Relaxed point defects in Rb3BiO (Cm)

Each is one defect in a periodic cell, named by the atoms that it adds and removes. Nearby atoms may have rearranged, and its site needn't be the most stable one. Unless it was free, the lattice is the bulk crystal's, which may come from another functional.

One interstitial H atom (Bi12HO12Rb36, charge +1), relaxed in r2SCAN+rVV10:
61
Lattice="3.7789 0 10.3986 -8.8836 -9.4831 5.1848 8.8836 -9.4831 -5.1848" pbc="T T T"
O 4.588 -11.024 -2.388
O 4.626 -7.959 -2.412
Rb 9.071 -9.386 -1.351
Rb 3.521 -6.024 -0.891
Rb 3.452 -12.968 -0.849
Rb 5.383 -9.477 0.005
O 0.433 -9.486 0.156
Rb -0.245 -6.678 0.446
Rb -0.238 -12.347 0.536
H 2.309 -1.846 0.743
Bi 1.867 -9.468 1.624
Bi 1.497 -15.847 1.675
Bi 6.904 -12.631 1.664
Bi 6.868 -6.339 1.668
Bi 1.422 -3.175 1.69
Rb -1.57 -9.495 2.745
O 1.109 -10.993 2.797
Rb 9.203 -9.453 2.772
O 1.118 -7.904 2.762
Rb -2.056 -15.641 3.031
Rb 3.332 -12.779 3.044
Rb 3.381 -6.221 3.097
Rb -2.109 -3.284 3.08
Rb 5.652 -9.532 3.739
Rb -5.12 -9.42 3.714
Rb 5.384 -15.446 4.318
Rb 0.04 -12.987 4.334
Rb -0.048 -6.105 4.438
Rb 5.46 -3.505 4.381
Rb 1.92 -9.5 5.186
O -3.048 -9.485 5.357
O 7.736 -9.497 5.363
Rb 1.687 -16.085 5.729
Rb 7.039 -12.354 5.735
Rb -3.684 -12.344 5.694
Rb -3.729 -6.61 5.711
Rb 7.058 -6.646 5.708
Rb 1.677 -2.843 5.76
Bi -1.628 -9.485 6.838
Bi 9.154 -9.507 6.845
Bi 3.374 -12.627 6.866
Bi 3.357 -6.327 6.869
Rb 5.703 -9.491 7.944
O 3.007 -17.426 7.995
O -2.401 -11.021 7.989
Rb -5.045 -9.442 7.966
O -2.401 -7.954 7.994
O 3.017 -1.526 8.015
Rb 5.235 -15.655 8.245
Rb 5.197 -3.323 8.249
Rb -0.167 -12.788 8.252
Rb -0.176 -6.204 8.293
Rb 2.131 -9.535 8.916
Rb 1.905 -15.441 9.513
Rb 1.795 -3.479 9.478
Rb 3.764 -18.917 10.387
Rb -1.579 -9.467 10.392
O -6.543 -9.503 10.548
Bi -5.114 -9.479 12.024
Bi -0.163 -12.613 12.089
Bi -0.065 -6.316 12.084

One interstitial H atom (Bi12HO12Rb36, charge -1), loosely relaxed in r2SCAN+rVV10:
61
Lattice="3.7789 0 10.3986 -8.8836 -9.4831 5.1848 8.8836 -9.4831 -5.1848" pbc="T T T"
O 4.594 -8.069 -2.316
O 4.475 -11.118 -2.231
Rb 9.144 -9.458 -1.428
Rb 3.616 -5.987 -0.932
Rb 3.58 -13.02 -0.6
Rb 5.418 -9.503 0.037
O 0.407 -9.45 0.201
Rb -0.223 -12.285 0.496
Rb -0.161 -6.567 0.501
Bi 1.87 -9.467 1.637
Bi 6.918 -6.352 1.595
Bi 1.664 -15.773 1.689
Bi 6.9 -12.649 1.743
Bi 1.478 -3.088 1.694
Rb -2.03 -15.803 2.734
O 1.084 -10.981 2.81
Rb -1.577 -9.46 2.764
O 1.162 -7.906 2.792
Rb 9.302 -9.286 3
Rb 3.402 -6.152 3.041
Rb 3.316 -12.708 3.146
Rb -2.096 -3.284 3.088
Rb 5.671 -9.58 3.787
Rb -5.199 -9.523 3.844
Rb 5.336 -15.482 4.222
Rb -0.096 -13.049 4.226
Rb 0.096 -5.892 4.297
Rb 5.485 -3.549 4.48
Rb 1.89 -9.432 5.191
O -3.034 -9.532 5.386
O 7.649 -9.668 5.491
H 10.025 -7.823 5.53
Rb 1.718 -16.107 5.649
Rb -3.601 -6.669 5.669
Rb 7.307 -6.745 5.67
Rb -3.711 -12.393 5.76
Rb 1.646 -2.784 5.777
Rb 7.029 -12.435 5.875
Bi 3.346 -12.541 6.859
Bi 9.131 -9.624 6.926
Bi -1.598 -9.542 6.854
Bi 3.422 -6.282 6.859
O 3.23 -17.324 7.835
Rb -5.041 -9.522 7.941
O -2.388 -11.048 8.034
Rb 5.758 -9.511 7.972
O -2.319 -7.976 7.994
O 2.996 -1.434 8.038
Rb 5.372 -15.566 8.216
Rb -0.17 -12.805 8.25
Rb -0.127 -6.171 8.288
Rb 5.198 -3.268 8.342
Rb 2.169 -9.395 8.908
Rb 2.109 -15.269 9.304
Rb 1.827 -3.356 9.581
Rb 3.62 -18.72 10.399
Rb -1.53 -9.476 10.411
O -6.475 -9.473 10.507
Bi -5.035 -9.503 11.971
Bi -0.107 -12.598 12.103
Bi -0.03 -6.384 12.078

One interstitial H atom (Bi12HO12Rb36, atomic moments summing to 0.5 μB), loosely relaxed in r2SCAN+rVV10:
61
Lattice="3.7789 0 10.3986 -8.8836 -9.4831 5.1848 8.8836 -9.4831 -5.1848" pbc="T T T"
O 4.59 -11.008 -2.377
O 4.587 -7.95 -2.377
Rb 9.063 -9.406 -1.425
Rb 3.473 -12.971 -0.853
Rb 3.49 -5.99 -0.872
Rb 5.389 -9.489 0.008
O 0.433 -9.487 0.169
Rb -0.233 -12.35 0.536
Rb -0.26 -6.62 0.5
Bi 1.869 -9.475 1.635
Bi 1.481 -15.816 1.672
Bi 6.896 -12.639 1.689
Bi 6.885 -6.364 1.668
Bi 1.356 -3.104 1.653
Rb -1.575 -9.499 2.748
O 1.107 -11.004 2.804
Rb 9.211 -9.46 2.755
O 1.126 -7.919 2.779
Rb -2.076 -15.648 3.045
H 3.222 -3.06 3
Rb 3.334 -12.78 3.064
Rb 3.315 -6.063 3.085
Rb -2.111 -3.326 3.055
Rb -5.152 -9.483 3.734
Rb 5.652 -9.497 3.735
Rb 5.404 -15.458 4.331
Rb 0.006 -12.991 4.325
Rb -0.04 -6.016 4.338
Rb 5.574 -3.531 4.431
Rb 1.92 -9.479 5.185
O -3.062 -9.497 5.355
O 7.73 -9.489 5.37
Rb 1.728 -2.847 5.585
Rb 1.672 -16.082 5.71
Rb 7.049 -12.341 5.75
Rb -3.744 -6.624 5.717
Rb 7.047 -6.649 5.722
Rb -3.771 -12.353 5.806
Bi -1.62 -9.477 6.815
Bi 3.385 -12.626 6.874
Bi 9.147 -9.483 6.858
Bi 3.37 -6.372 6.884
O 3.006 -1.525 7.949
O 2.999 -17.424 7.974
O -2.335 -11.025 7.977
Rb -5.062 -9.556 7.966
Rb 5.714 -9.477 7.958
O -2.41 -7.968 7.99
Rb -0.139 -12.797 8.247
Rb 5.222 -15.663 8.258
Rb -0.173 -6.242 8.258
Rb 5.151 -3.326 8.265
Rb 2.143 -9.517 8.928
Rb 1.67 -3.466 9.322
Rb 1.905 -15.462 9.519
Rb 3.758 -18.942 10.357
Rb -1.591 -9.493 10.382
O -6.601 -9.46 10.536
Bi -5.136 -9.467 11.974
Bi -0.125 -12.626 12.1
Bi -0.136 -6.355 12.073
